Relaxed structures from a DFT study of Hf on B's site in Al7BN8 (Cm)

They can include metastable forms and reference structures, such as a clean host or a free molecule. Learned potentials proposed many of the starting structures, and made any amorphous part.

A periodic cell (Al105B14HfN120, charge -1), relaxed in r2SCAN:
240
Lattice="9.7746 -9.1373 5.2844 -9.7746 -9.1373 -5.2844 4.8652 -9.1373 -10.5552" pbc="T T T"
N -1.725 -20.008 -13.277
N -1.725 -16.542 -13.276
Al -4.995 -16.752 -13.201
Al 0.05 -22.889 -13.137
Al 0.05 -13.661 -13.137
N 0.829 -21.364 -12.282
Hf -2.272 -18.275 -12.322
N 0.503 -18.275 -12.277
N -4.258 -15.249 -12.301
N 0.829 -15.185 -12.281
Al -2.425 -15.105 -12.288
N 2.969 -21.344 -10.678
N 2.969 -15.204 -10.678
N -1.907 -12.175 -10.689
Al -4.923 -15.228 -10.579
N -1.772 -15.241 -10.555
Al 0.002 -12.159 -10.55
N 3.111 -24.416 -10.509
Al 0.118 -21.335 -10.533
N 3.077 -18.274 -10.542
Al 0.117 -15.214 -10.533
N 3.111 -12.134 -10.509
Al 4.782 -9.137 -10.485
Al 0.072 -18.274 -10.443
N -1.808 -18.274 -10.326
N -4.274 -13.734 -9.659
Al -2.395 -13.724 -9.657
N 5.515 -25.887 -9.645
Al 2.478 -22.914 -9.629
N 5.485 -22.819 -9.639
N 0.634 -19.809 -9.613
Al 2.507 -19.793 -9.632
N 5.459 -19.819 -9.643
Al 2.508 -16.756 -9.632
N -4.296 -16.726 -9.64
N 0.635 -16.74 -9.613
N 5.46 -16.73 -9.643
N 0.592 -13.674 -9.633
N 5.486 -13.73 -9.638
Al 2.479 -13.635 -9.629
N 0.612 -10.674 -9.639
N 5.515 -10.663 -9.645
Al 2.526 -10.551 -9.575
Al -2.421 -16.667 -9.549
Al 4.924 -22.852 -7.861
Al 4.946 -19.784 -7.854
Al 9.816 -19.802 -7.872
Al 4.946 -16.766 -7.853
Al 9.816 -16.748 -7.872
Al -4.818 -13.696 -7.882
Al 0.054 -13.732 -7.852
Al 4.925 -13.698 -7.86
Al -4.809 -10.67 -7.873
Al 0.1 -10.656 -7.86
Al 4.78 -10.66 -7.916
N 3.02 -22.893 -7.796
N 7.907 -22.638 -7.805
N 7.898 -19.909 -7.816
Al 0.064 -19.815 -7.837
N 3.032 -19.655 -7.791
N 3.032 -16.894 -7.791
Al 0.065 -16.735 -7.838
N -1.857 -16.597 -7.754
N 7.898 -16.64 -7.816
N 7.907 -13.912 -7.805
N -1.86 -13.84 -7.812
N 3.02 -13.656 -7.796
N -6.728 -10.78 -7.806
N -1.838 -10.535 -7.806
N 2.938 -11.006 -7.7
N 2.938 -7.269 -7.7
Al 2.558 -9.137 -7.159
N 10.547 -18.275 -7.062
N 0.647 -21.312 -6.976
Al 2.488 -21.291 -6.97
N 5.694 -21.316 -7.02
B 7.331 -21.294 -7.017
N 10.416 -21.3 -6.992
N 0.808 -18.275 -7.013
B 2.455 -18.274 -7.001
N 5.538 -18.275 -6.995
Al 7.379 -18.275 -6.982
Al 2.488 -15.258 -6.971
B 7.331 -15.256 -7.017
N -4.082 -15.228 -7.025
B -2.438 -15.224 -6.987
N 0.647 -15.237 -6.976
N 5.694 -15.234 -7.019
N 10.416 -15.25 -6.992
Al 7.35 -12.308 -7.003
B -7.311 -12.209 -7.017
N -4.217 -12.188 -7.023
Al -2.375 -12.184 -6.996
N 0.77 -12.227 -6.994
B 2.416 -12.24 -6.974
N 5.517 -12.163 -7.016
N -4.055 -9.137 -7.035
B -2.413 -9.137 -7.02
N 0.681 -9.137 -7.016
N 5.489 -9.137 -6.989
N 12.69 -18.275 -5.61
N -6.766 -12.227 -5.47
N 2.979 -18.274 -5.399
N -1.92 -15.218 -5.403
N 7.867 -15.236 -5.404
N 2.955 -12.222 -5.352
N -1.877 -9.137 -5.426
N 2.955 -6.053 -5.353
Al 5.009 -21.316 -5.261
Al 4.881 -18.274 -5.278
N 8.025 -18.275 -5.265
Al 9.919 -18.275 -5.269
Al 9.776 -15.253 -5.266
Al -0.018 -15.237 -5.265
Al 5.008 -15.232 -5.261
Al -4.87 -12.194 -5.31
N -1.761 -12.203 -5.259
Al 0.111 -12.206 -5.252
Al 4.851 -12.184 -5.294
N 8.003 -12.171 -5.27
Al -4.734 -9.137 -5.281
Al 0.027 -9.137 -5.311
N 3.062 -9.137 -5.296
Al 0.11 -6.068 -5.252
N 3.13 -21.306 -5.246
Al 0.117 -18.275 -5.25
N 3.13 -15.242 -5.246
N -6.62 -9.138 -5.246
Al 4.905 -9.137 -5.217
Al -7.274 -10.708 -4.484
Al -7.274 -7.567 -4.484
N 0.613 -19.816 -4.352
Al 2.491 -19.819 -4.36
N 5.506 -19.771 -4.364
Al 7.394 -19.76 -4.366
Al -2.404 -16.775 -4.389
N 5.506 -16.778 -4.364
Al 7.394 -16.789 -4.366
N 0.613 -16.734 -4.353
Al 2.491 -16.729 -4.359
N 10.386 -16.738 -4.355
Al 2.478 -13.756 -4.355
N -4.285 -13.684 -4.36
Al -2.4 -13.681 -4.355
N 5.5 -13.677 -4.374
Al 7.379 -13.688 -4.373
N -4.219 -10.69 -4.413
Al -2.349 -10.686 -4.403
N 5.478 -10.686 -4.356
N 0.578 -10.645 -4.361
Al 2.459 -10.633 -4.398
N -4.219 -7.585 -4.413
Al -2.349 -7.588 -4.403
N 0.577 -7.629 -4.361
Al 2.458 -7.641 -4.398
Al 2.478 -4.518 -4.356
Al 12.301 -16.861 -4.291
N 0.596 -13.747 -4.344
N 10.366 -13.738 -4.348
Al 7.354 -10.744 -4.264
N 0.596 -4.528 -4.344
N -1.848 -16.856 -2.586
Al 0.065 -16.774 -2.57
Al 9.875 -16.756 -2.576
Al 4.965 -16.741 -2.589
Al 0.063 -13.705 -2.573
Al 4.956 -13.715 -2.597
Al 9.828 -13.68 -2.568
Al -4.701 -10.749 -2.646
Al 0.049 -10.669 -2.584
Al 4.926 -10.651 -2.579
Al 0.049 -7.606 -2.584
Al 4.926 -7.623 -2.579
Al -4.702 -7.525 -2.645
Al 0.064 -4.57 -2.572
N 7.936 -16.876 -2.522
N 3.046 -16.632 -2.521
N 3.037 -13.828 -2.53
N -1.85 -13.592 -2.507
N 7.914 -13.571 -2.527
N -1.882 -10.774 -2.526
N 7.917 -10.815 -2.469
N 3.015 -10.526 -2.538
N 3.015 -7.748 -2.538
N -1.882 -7.5 -2.525
N -1.85 -4.682 -2.507
N 3.037 -4.446 -2.531
N 0.651 -18.275 -1.68
Al 2.489 -18.275 -1.7
Al -2.381 -15.268 -1.686
N 0.824 -15.227 -1.738
B 2.464 -15.203 -1.732
N 5.557 -15.223 -1.738
Al 7.399 -15.227 -1.712
N 10.544 -15.185 -1.71
B 12.19 -15.171 -1.69
B -2.424 -12.234 -1.702
N 0.645 -12.18 -1.723
Al 2.487 -12.178 -1.723
N 5.692 -12.183 -1.741
B 7.336 -12.187 -1.702
Al -2.432 -9.137 -1.71
N 0.798 -9.137 -1.744
B 2.436 -9.137 -1.736
N 5.531 -9.137 -1.727
Al 7.373 -9.137 -1.695
N 0.645 -6.095 -1.723
Al 2.487 -6.097 -1.724
B -2.424 -6.041 -1.702
Al -2.381 -3.007 -1.685
N 0.824 -3.047 -1.738
N 3.008 -15.185 -0.185
N 7.854 -12.193 -0.118
N 2.966 -9.137 -0.136
Al 0.112 -15.23 0.016
Al 4.904 -15.218 -0.025
N 8.013 -15.208 0.026
Al -0.004 -12.194 -0.003
N 3.124 -12.17 0.005
Al 5.001 -12.183 0.011
Al 9.756 -12.175 0.02
Al 0.105 -9.138 0.009
Al 4.867 -9.137 -0.007
N 8.013 -9.137 0.019
Al -0.003 -6.082 -0.003
N 3.124 -6.105 0.004
Al 5.001 -6.092 0.011
Al 0.112 -3.045 0.017
Al 2.497 -13.66 0.895
N 5.489 -13.728 0.924
Al 7.375 -13.73 0.929
Al 2.481 -10.685 0.899
N 5.486 -10.637 0.901
Al 7.37 -10.636 0.895
Al 2.482 -7.59 0.9
N 5.486 -7.637 0.901
Al 2.497 -4.615 0.895
N 7.926 -10.556 2.699
Al 9.839 -10.638 2.715
B 7.338 -9.138 3.493

A periodic cell (Al105B14HfN120, charge -2, atomic moments summing to 0.5 μB), relaxed in r2SCAN:
240
Lattice="9.7746 -9.1373 5.2844 -9.7746 -9.1373 -5.2844 4.8652 -9.1373 -10.5552" pbc="T T T"
N -1.669 -20.084 -13.277
N -1.676 -16.477 -13.263
Al -4.895 -16.72 -13.16
Al 0.056 -22.881 -13.142
Al 0.042 -13.662 -13.143
Hf -2.2 -18.28 -12.429
N 0.854 -21.374 -12.273
N 0.491 -18.276 -12.286
N -4.233 -15.225 -12.292
N 0.846 -15.174 -12.272
Al -2.392 -15.074 -12.265
N -1.942 -12.172 -10.82
N 2.991 -21.33 -10.683
N 2.984 -15.219 -10.68
Al -4.889 -15.225 -10.563
Al 4.859 -9.145 -10.552
N 3.104 -24.366 -10.541
Al 0.115 -21.329 -10.532
N 3.077 -18.269 -10.546
N -1.778 -15.208 -10.522
Al 0.101 -15.219 -10.53
Al -0.061 -12.178 -10.539
N 3.112 -12.189 -10.543
Al 0.03 -18.273 -10.445
N -1.838 -18.269 -10.316
Al 2.483 -22.876 -9.65
N 5.485 -22.824 -9.657
N 5.467 -19.814 -9.656
N 0.591 -10.673 -9.654
Al 2.459 -10.694 -9.662
N 5.451 -25.903 -9.648
N 0.636 -19.804 -9.618
Al 2.507 -19.783 -9.643
Al 2.497 -16.761 -9.633
N -4.298 -16.72 -9.625
N 0.628 -16.745 -9.615
N 5.465 -16.724 -9.63
N -4.268 -13.729 -9.649
Al -2.365 -13.652 -9.597
N 0.595 -13.684 -9.644
Al 2.467 -13.674 -9.65
N 5.497 -13.724 -9.633
N 5.466 -10.658 -9.649
Al -2.417 -16.669 -9.536
Al 4.943 -22.848 -7.878
Al 4.946 -19.782 -7.87
Al 9.815 -19.804 -7.859
Al 9.822 -16.754 -7.854
Al -4.796 -13.705 -7.867
Al 0.012 -13.696 -7.869
Al 4.936 -13.698 -7.857
Al -4.792 -10.666 -7.872
Al 0.025 -10.664 -7.877
Al 4.881 -10.696 -7.875
N 3.03 -22.965 -7.813
N 7.903 -22.631 -7.845
N 7.901 -19.89 -7.848
Al 0.073 -19.821 -7.839
N 3.033 -19.67 -7.804
N 3.028 -16.873 -7.792
Al 4.94 -16.764 -7.847
Al 0.058 -16.726 -7.835
N 7.906 -16.647 -7.79
N 7.914 -13.924 -7.791
N 3.029 -13.597 -7.831
N -6.722 -10.798 -7.82
N 2.993 -10.8 -7.835
N 2.987 -7.466 -7.806
N -1.856 -16.632 -7.728
N -1.885 -13.964 -7.727
N -1.873 -10.403 -7.748
B 7.335 -21.292 -7.06
Al -2.342 -12.183 -7.09
N 0.666 -21.33 -6.984
Al 2.507 -21.322 -6.984
N 5.677 -21.313 -7.05
N 10.41 -21.305 -6.982
N 0.814 -18.275 -7.015
B 2.449 -18.268 -6.995
N 5.529 -18.277 -6.998
Al 7.368 -18.289 -6.974
N 10.577 -18.277 -7.012
N -4.086 -15.251 -6.999
B -2.428 -15.258 -6.96
B 7.337 -15.26 -7.008
N 0.646 -15.21 -6.991
Al 2.483 -15.211 -6.977
N 5.694 -15.236 -7.017
N 10.424 -15.246 -6.993
Al 7.373 -12.323 -6.978
B -7.297 -12.199 -7.02
N -4.205 -12.186 -7.023
N 0.806 -12.184 -7.031
B 2.425 -12.179 -7.027
N 5.535 -12.184 -6.986
Al 2.502 -9.152 -6.978
N -4.063 -9.111 -7.034
B -2.42 -9.106 -7.011
N 0.659 -9.145 -7.011
N 5.443 -9.135 -6.994
N -6.78 -12.197 -5.463
N 2.951 -12.179 -5.501
N 2.98 -18.272 -5.409
N 12.735 -18.275 -5.399
N 7.863 -15.241 -5.396
N -1.87 -9.112 -5.4
N 2.978 -6.097 -5.408
N 3.145 -21.321 -5.263
Al 5.033 -21.32 -5.27
Al 0.121 -18.277 -5.254
Al 4.887 -18.282 -5.275
Al 9.872 -18.275 -5.258
N -1.91 -15.244 -5.347
Al -0.006 -15.222 -5.269
N 3.13 -15.211 -5.254
Al 5.006 -15.231 -5.259
Al 9.756 -15.236 -5.277
Al -4.871 -12.179 -5.315
N -1.738 -12.195 -5.309
Al 0.136 -12.191 -5.275
N -6.596 -9.144 -5.281
Al -4.721 -9.131 -5.284
Al 0.022 -9.139 -5.289
Al 0.128 -6.081 -5.264
N 8.001 -18.298 -5.246
Al 4.838 -12.18 -5.245
N 8.008 -12.177 -5.246
N 3.069 -9.153 -5.219
Al 4.933 -9.135 -5.21
N 0.622 -19.822 -4.359
Al 2.507 -19.83 -4.372
N 5.506 -19.777 -4.365
Al -2.396 -16.794 -4.355
N 5.493 -16.778 -4.364
Al 7.375 -16.797 -4.358
N 0.613 -16.732 -4.362
Al 2.496 -16.711 -4.372
N 10.366 -16.729 -4.36
Al 12.24 -16.722 -4.369
N -4.278 -13.673 -4.362
Al -2.385 -13.663 -4.386
N 0.624 -13.728 -4.364
N 5.505 -13.692 -4.37
Al 7.374 -13.689 -4.352
N 10.376 -13.737 -4.353
Al -7.291 -10.653 -4.433
N -4.196 -10.685 -4.421
Al -2.331 -10.688 -4.428
N 5.488 -10.674 -4.35
N 0.596 -10.644 -4.356
Al -7.302 -7.639 -4.422
N -4.207 -7.578 -4.415
Al -2.346 -7.576 -4.4
N 0.591 -7.626 -4.352
Al 2.472 -7.643 -4.352
N 0.629 -4.544 -4.358
Al 2.511 -4.54 -4.373
Al 7.409 -19.835 -4.327
Al 2.519 -13.687 -4.346
Al 2.495 -10.684 -4.323
Al 7.355 -10.725 -4.256
Al -4.668 -10.769 -2.654
Al 0.076 -16.779 -2.582
Al 9.838 -16.766 -2.575
Al 4.95 -16.726 -2.586
Al 0.095 -13.699 -2.592
Al 4.897 -13.667 -2.603
Al 9.842 -13.698 -2.571
Al 0.067 -10.661 -2.581
Al 4.88 -10.7 -2.583
Al 0.048 -7.594 -2.576
Al 4.932 -7.636 -2.56
Al -4.677 -7.504 -2.647
Al 0.08 -4.575 -2.587
N -1.844 -16.893 -2.517
N 7.926 -16.831 -2.521
N 3.036 -16.663 -2.539
N 2.99 -13.951 -2.487
N -1.83 -13.581 -2.53
N 7.936 -13.573 -2.516
N -1.875 -10.775 -2.53
N 7.935 -10.83 -2.452
N 2.98 -10.401 -2.461
N 3.021 -7.703 -2.517
N -1.884 -7.488 -2.521
N -1.835 -4.686 -2.522
N 3.049 -4.45 -2.534
Al 2.541 -12.18 -1.808
N 0.672 -18.287 -1.71
Al 2.521 -18.293 -1.722
Al -2.374 -15.234 -1.718
N 0.796 -15.25 -1.744
B 2.452 -15.246 -1.73
N 5.532 -15.196 -1.741
Al 7.372 -15.203 -1.71
N 10.588 -15.227 -1.732
B 12.209 -15.237 -1.722
B -2.406 -12.225 -1.713
N 0.672 -12.178 -1.738
N 5.735 -12.187 -1.712
B 7.351 -12.181 -1.691
N 5.524 -9.167 -1.722
Al 7.366 -9.161 -1.687
Al -2.436 -9.136 -1.714
N 0.783 -9.111 -1.731
B 2.438 -9.106 -1.714
N 0.653 -6.085 -1.715
Al 2.5 -6.078 -1.704
B -2.417 -6.05 -1.701
N 0.827 -3.052 -1.747
Al -2.392 -3.041 -1.707
N 2.97 -15.244 -0.162
N 7.88 -12.193 -0.084
N 2.969 -9.111 -0.108
Al 0.114 -15.228 0.002
Al 4.872 -15.229 -0.027
N 8.032 -15.205 0.016
Al 0.024 -12.186 -0.023
N 3.133 -12.175 -0.029
Al 5.009 -12.185 0.016
Al 9.775 -12.187 0.017
Al 0.106 -9.126 0.013
Al 4.87 -9.143 -0.003
N 8.017 -9.149 0.039
Al 0.01 -6.08 0.006
N 3.128 -6.093 0.029
Al 5.008 -6.096 0.029
Al 0.121 -3.058 0.006
Al 2.503 -13.676 0.86
N 5.49 -13.738 0.923
Al 7.375 -13.738 0.923
Al 2.491 -10.683 0.872
N 5.499 -10.639 0.923
Al 7.379 -10.637 0.926
Al 2.488 -7.582 0.924
N 5.495 -7.648 0.926
Al 2.511 -4.592 0.906
Al 9.855 -10.654 2.704
N 7.935 -10.538 2.763
B 7.346 -9.137 3.565

A periodic cell (Al42B5HfN48, charge +1), relaxed in HSE06:
96
Lattice="9.7657 0 0.0055 4.8829 -9.1373 0.0027 -0.0177 0 -10.5579" pbc="T T T"
Al 5.005 -6.081 -10.545
N 12.904 -6.096 -10.541
Al 9.888 -3.058 -10.542
N 8.021 -3.043 -10.544
N 3.117 -0.001 -10.507
Al 5.006 -0.001 -10.546
Al 2.484 -1.578 -9.752
Al 7.365 -7.561 -9.749
N 10.399 -7.585 -9.684
Al 12.261 -7.59 -9.685
N 5.516 -1.554 -9.688
Al 7.378 -1.549 -9.688
N 5.485 -7.632 -9.63
Al 2.485 -4.629 -9.648
N 10.37 -4.596 -9.623
N 5.488 -4.543 -9.626
Al 7.369 -4.51 -9.645
N 10.369 -1.507 -9.628
N 8.039 -7.397 -7.99
N 3.157 -1.742 -7.992
Al 4.846 -7.568 -7.88
Al 9.936 -7.528 -7.913
Al 4.943 -4.598 -7.857
Al 9.826 -4.542 -7.853
Al 5.054 -1.612 -7.916
Al 9.729 -1.572 -7.879
N 12.713 -7.498 -7.803
N 3.031 -4.783 -7.796
N 7.915 -4.356 -7.792
N 7.83 -1.639 -7.807
N 5.537 -6.111 -6.998
N 10.598 -6.056 -6.991
B 12.21 -6.091 -6.994
Al 7.373 -5.958 -6.99
Al 2.491 -3.181 -6.993
N 5.716 -3.084 -6.994
B 7.327 -3.046 -6.996
N 10.42 -3.028 -6.996
N 0.562 -0.002 -7.016
Hf 2.625 0.001 -7.026
N 5.372 -0.002 -6.99
Al 7.309 0 -6.973
N 12.752 -6.097 -5.402
N 7.87 -3.042 -5.405
Al 4.881 -6.097 -5.275
N 8.002 -6.104 -5.26
N 3.12 -3.035 -5.263
Al 9.764 -3.043 -5.272
Al 9.889 -6.083 -5.246
Al 5.007 -3.057 -5.249
Al 0.023 -0.001 -5.207
N 7.925 -0.001 -5.239
Al 4.966 -0.001 -5.15
N 3.077 -0.001 -5.028
N 5.5 -4.603 -4.363
Al 7.381 -4.591 -4.367
Al 2.499 -4.548 -4.369
N 10.383 -4.536 -4.36
N 5.485 -7.599 -4.348
N 10.4 -7.6 -4.323
Al 12.264 -7.623 -4.336
N 5.518 -1.539 -4.326
Al 7.381 -1.516 -4.338
N 10.368 -1.541 -4.345
Al 7.368 -7.527 -4.242
Al 2.485 -1.612 -4.245
Al 4.959 -7.625 -2.559
Al 9.853 -7.588 -2.551
Al 4.966 -4.564 -2.585
Al 9.849 -4.575 -2.583
Al 4.97 -1.552 -2.554
Al 9.842 -1.514 -2.556
N 12.814 -7.749 -2.503
N 7.934 -7.448 -2.45
N 7.932 -4.688 -2.535
N 3.049 -4.45 -2.537
N 3.051 -1.69 -2.453
N 7.931 -1.39 -2.505
N 5.718 -6.087 -1.736
B 7.356 -6.062 -1.713
N 10.444 -6.074 -1.712
Al 12.279 -6.088 -1.704
B 2.474 -3.077 -1.716
N 5.562 -3.065 -1.715
Al 7.397 -3.05 -1.707
N 10.602 -3.052 -1.734
N 0.682 -0.001 -1.713
Al 2.518 -0.001 -1.694
N 5.715 -0.001 -1.741
B 7.352 0 -1.724
N 7.872 -6.033 -0.165
N 2.989 -3.106 -0.168
N 7.888 -0.001 -0.138
Al 9.773 -6.075 -0.01
Al 4.891 -3.065 -0.013
Al 0.017 -0.001 -0.002

A periodic cell (Al42B5HfN48, charge -1), relaxed in HSE06:
96
Lattice="9.7657 0 0.0055 4.8829 -9.1373 0.0027 -0.0177 0 -10.5579" pbc="T T T"
Al 4.898 -3.051 -10.552
Al 5.049 -0.001 -10.552
N 12.901 -6.151 -10.505
Al 5.002 -6.088 -10.525
Al 9.78 -6.088 -10.549
Al 9.885 -3.05 -10.522
N 8.018 -2.986 -10.507
N 3.144 -0.001 -10.5
Al 9.695 -0.001 -10.488
Al 7.387 -7.559 -9.733
N 10.428 -7.592 -9.676
Al 2.506 -1.581 -9.735
N 5.545 -1.546 -9.68
Al 12.327 -7.743 -9.596
N 5.524 -7.616 -9.629
Al 2.492 -4.657 -9.63
N 10.371 -4.596 -9.613
N 5.49 -4.542 -9.615
Al 7.376 -4.481 -9.626
N 10.407 -1.523 -9.626
Al 7.443 -1.393 -9.599
N 8.068 -7.419 -7.977
N 3.189 -1.721 -7.981
Al 4.771 -7.63 -7.901
Al 9.988 -7.516 -7.899
Al 5.108 -1.622 -7.901
Al 9.652 -1.508 -7.899
N 3.018 -4.715 -7.779
Al 4.925 -4.622 -7.842
Al 9.809 -4.517 -7.839
N 7.905 -4.423 -7.774
N 12.666 -7.296 -7.679
N 7.778 -1.84 -7.682
Al 7.399 0 -7.155
N 5.519 -6.148 -6.999
Al 7.358 -6.005 -6.983
N 10.571 -6.004 -6.962
B 12.204 -6.019 -6.959
Al 2.474 -3.133 -6.987
N 5.688 -3.136 -6.964
B 7.321 -3.119 -6.96
N 10.402 -2.988 -6.997
N 0.605 0 -6.985
Hf 2.649 -0.002 -7.016
N 5.396 0 -7.001
N 12.748 -6.04 -5.356
N 7.865 -3.096 -5.359
Al 4.872 -6.104 -5.272
Al 9.755 -3.034 -5.27
N 7.918 0 -5.306
N 7.982 -6.112 -5.236
Al 9.869 -6.066 -5.237
Al 4.986 -3.073 -5.239
N 3.099 -3.026 -5.24
Al 0.015 0 -5.213
Al 4.996 -0.001 -5.175
N 3.099 0 -5.021
Al 12.263 -7.613 -4.395
Al 7.38 -1.524 -4.397
N 5.483 -7.605 -4.334
N 10.396 -7.59 -4.338
N 5.488 -4.613 -4.338
Al 7.369 -4.602 -4.328
Al 2.486 -4.535 -4.331
N 10.37 -4.525 -4.336
N 5.513 -1.548 -4.341
N 10.366 -1.533 -4.332
Al 7.361 -7.544 -4.235
Al 2.479 -1.595 -4.238
N 12.808 -7.729 -2.578
Al 9.847 -7.586 -2.564
Al 4.96 -4.567 -2.56
Al 9.843 -4.571 -2.558
Al 4.964 -1.552 -2.567
N 7.926 -1.408 -2.581
Al 4.949 -7.633 -2.546
N 7.926 -4.687 -2.499
N 3.043 -4.45 -2.502
Al 9.832 -1.506 -2.543
N 7.927 -7.444 -2.442
N 3.043 -1.694 -2.445
N 5.686 0 -1.788
B 7.355 0 -1.808
N 5.717 -6.087 -1.72
B 7.364 -6.055 -1.689
N 10.447 -6.08 -1.707
Al 12.286 -6.123 -1.679
B 2.482 -3.083 -1.692
N 5.565 -3.057 -1.71
N 10.6 -3.05 -1.717
Al 7.404 -3.015 -1.682
N 0.674 0 -1.681
Al 2.51 0 -1.669
N 7.85 0 -0.364
N 7.889 -6.023 -0.152
N 3.008 -3.116 -0.155

A periodic cell (Al42B5HfN48, net moment 1 μB), relaxed in HSE06:
96
Lattice="9.7657 0 0.0055 4.8829 -9.1373 0.0027 -0.0177 0 -10.5579" pbc="T T T"
Al -0.001 -0.001 -10.554
Al 4.996 -6.074 -10.546
N 12.895 -6.084 -10.541
N 8.012 -3.055 -10.544
Al 9.879 -3.066 -10.544
N 3.124 -0.001 -10.508
Al 5.009 -0.001 -10.545
Al 7.343 -7.579 -9.72
N 10.418 -7.587 -9.694
Al 12.276 -7.588 -9.681
Al 2.461 -1.56 -9.722
N 5.535 -1.552 -9.696
Al 7.392 -1.551 -9.684
N 5.462 -7.619 -9.641
Al 2.48 -4.616 -9.643
N 10.362 -4.602 -9.622
N 5.48 -4.537 -9.625
Al 7.364 -4.523 -9.64
N 10.345 -1.52 -9.638
N 8.086 -7.327 -8.015
N 3.204 -1.811 -8.017
Al 4.865 -7.604 -7.868
Al 9.957 -7.511 -7.922
Al 4.938 -4.601 -7.853
Al 5.073 -1.628 -7.924
Al 9.749 -1.536 -7.867
N 12.714 -7.492 -7.799
N 3.029 -4.789 -7.791
Al 9.821 -4.539 -7.85
N 7.913 -4.35 -7.787
N 7.83 -1.646 -7.802
Hf 7.632 -9.136 -7.122
N 5.537 -6.112 -7.001
B 12.217 -6.088 -6.997
Al 7.375 -5.96 -6.989
N 10.613 -6.046 -6.986
Al 2.492 -3.179 -6.993
N 5.73 -3.094 -6.99
B 7.334 -3.05 -7
N 10.42 -3.027 -6.999
N 0.559 -0.001 -7.004
N 5.368 -0.001 -6.996
Al 7.322 -0.001 -6.969
N 12.756 -6.096 -5.396
N 7.873 -3.043 -5.399
Al 4.882 -6.101 -5.278
N 7.999 -6.103 -5.254
Al 5.003 -3.052 -5.252
N 3.117 -3.037 -5.257
Al 9.765 -3.039 -5.275
Al 9.886 -6.087 -5.249
Al 0.049 -0.001 -5.231
Al 4.925 -0.001 -5.15
N 7.929 -0.001 -5.229
N 3.062 -0.001 -4.995
N 5.498 -4.601 -4.364
Al 7.38 -4.59 -4.365
Al 2.497 -4.549 -4.368
N 10.381 -4.538 -4.361
N 5.471 -7.594 -4.339
N 10.401 -7.601 -4.326
Al 12.265 -7.626 -4.337
Al 7.355 -7.548 -4.255
Al 2.473 -1.591 -4.257
N 5.519 -1.538 -4.329
Al 7.382 -1.514 -4.34
N 10.354 -1.544 -4.336
Al 4.953 -7.626 -2.556
Al 9.844 -7.586 -2.556
Al 4.961 -4.566 -2.587
Al 9.844 -4.573 -2.584
Al 4.961 -1.553 -2.559
Al 9.836 -1.513 -2.554
N 12.807 -7.75 -2.497
N 7.925 -7.437 -2.45
N 7.928 -4.686 -2.534
N 3.045 -4.453 -2.536
N 3.042 -1.702 -2.453
N 7.925 -1.389 -2.5
N 5.712 -6.085 -1.736
B 7.357 -6.072 -1.707
N 10.437 -6.074 -1.712
Al 12.273 -6.087 -1.702
B 2.474 -3.067 -1.71
N 5.555 -3.065 -1.715
Al 7.39 -3.051 -1.706
N 10.595 -3.054 -1.733
N 0.681 0 -1.711
Al 2.519 -0.001 -1.698
N 5.709 0 -1.746
B 7.35 -0.001 -1.723
N 7.86 -6.048 -0.166
N 2.978 -3.092 -0.169
N 7.89 -0.001 -0.141
Al 9.762 -6.085 -0.007
Al 4.88 -3.055 -0.01

A periodic cell (Al42B5HfN48, charge -3), relaxed in HSE06:
96
Lattice="9.7657 0 0.0055 4.8829 -9.1373 0.0027 -0.0177 0 -10.5579" pbc="T T T"
N 7.997 -9.126 -10.484
Al 14.563 -9.131 -10.489
N 7.988 -3.012 -10.502
Al 9.857 -3.039 -10.528
Al 12.315 -7.714 -9.672
N 10.418 -7.602 -9.701
Al 7.383 -7.546 -9.725
Al 2.493 -4.646 -9.706
Al 2.487 -1.563 -9.709
N 5.521 -1.562 -9.674
N 5.521 -7.606 -9.627
N 5.483 -4.553 -9.616
N 10.369 -4.59 -9.639
Al 7.367 -4.506 -9.625
N 10.391 -1.52 -9.626
Al 7.421 -1.434 -9.591
N 8.06 -7.414 -7.972
N 3.179 -1.709 -7.956
Al 4.751 -7.641 -7.909
Al 9.98 -7.515 -7.921
N 3.003 -4.697 -7.854
Al 9.799 -4.51 -7.863
Al 5.093 -1.626 -7.894
Al 9.627 -1.476 -7.907
N 12.638 -7.296 -7.771
Al 4.906 -4.638 -7.844
N 7.891 -4.429 -7.772
N 7.757 -1.846 -7.679
Al 12.288 -9.12 -7.151
Hf 7.527 -9.13 -6.996
N 10.283 -9.132 -7.008
N 5.495 -6.157 -6.979
Al 7.335 -6.007 -6.966
N 10.541 -5.999 -7.006
B 12.194 -6.012 -7.03
Al 2.467 -3.149 -6.985
N 5.673 -3.143 -6.967
B 7.308 -3.126 -6.954
N 10.39 -2.981 -7.013
N 0.611 0.001 -6.971
N 12.702 -6.029 -5.544
N 7.87 -3.09 -5.367
N 12.795 -9.107 -5.299
Al 9.89 -6.062 -5.25
Al 9.766 -3.038 -5.272
Al 4.892 -9.133 -5.203
Al 9.901 -9.127 -5.17
Al 4.811 -6.101 -5.211
N 7.992 -6.114 -5.234
N 3.09 -3.051 -5.234
Al 4.976 -3.075 -5.237
N 3.117 -0.006 -5.016
N 5.513 -4.591 -4.357
N 10.387 -4.526 -4.351
Al 7.379 -1.513 -4.39
N 5.507 -7.625 -4.347
N 10.412 -7.581 -4.347
Al 12.311 -7.52 -4.331
Al 2.541 -4.633 -4.277
Al 7.376 -4.601 -4.319
N 5.509 -1.547 -4.343
N 10.355 -1.532 -4.33
Al 7.37 -7.547 -4.22
Al 2.472 -1.608 -4.231
Al 9.892 -7.601 -2.563
Al 4.827 -7.53 -2.586
Al 4.835 -4.678 -2.603
Al 9.888 -4.555 -2.565
Al 4.93 -1.59 -2.565
N 7.9 -1.491 -2.57
N 12.71 -7.976 -2.509
N 7.963 -4.703 -2.5
Al 9.797 -1.468 -2.536
N 7.964 -7.439 -2.437
N 2.954 -4.216 -2.433
N 3.013 -1.608 -2.437
Al 12.382 -6.113 -1.895
N 5.64 -0.058 -1.768
B 7.321 -0.086 -1.786
N 5.513 -9.077 -1.691
Al 7.354 -9.084 -1.666
N 5.8 -6.087 -1.701
B 7.391 -6.057 -1.688
N 10.496 -6.079 -1.738
N 5.527 -3.119 -1.735
Al 7.371 -3.078 -1.691
B 2.45 -2.988 -1.681
N 10.553 -2.992 -1.705
N 7.822 -0.066 -0.315
N 7.928 -6.027 -0.14
N 2.995 -3.06 -0.129
Al 5.023 -6.091 0.002
Al 9.832 -6.087 -0.032
N 12.922 -6.143 -0.046
Al 4.899 -3.067 -0.014
Al 5.033 -0.02 0.003
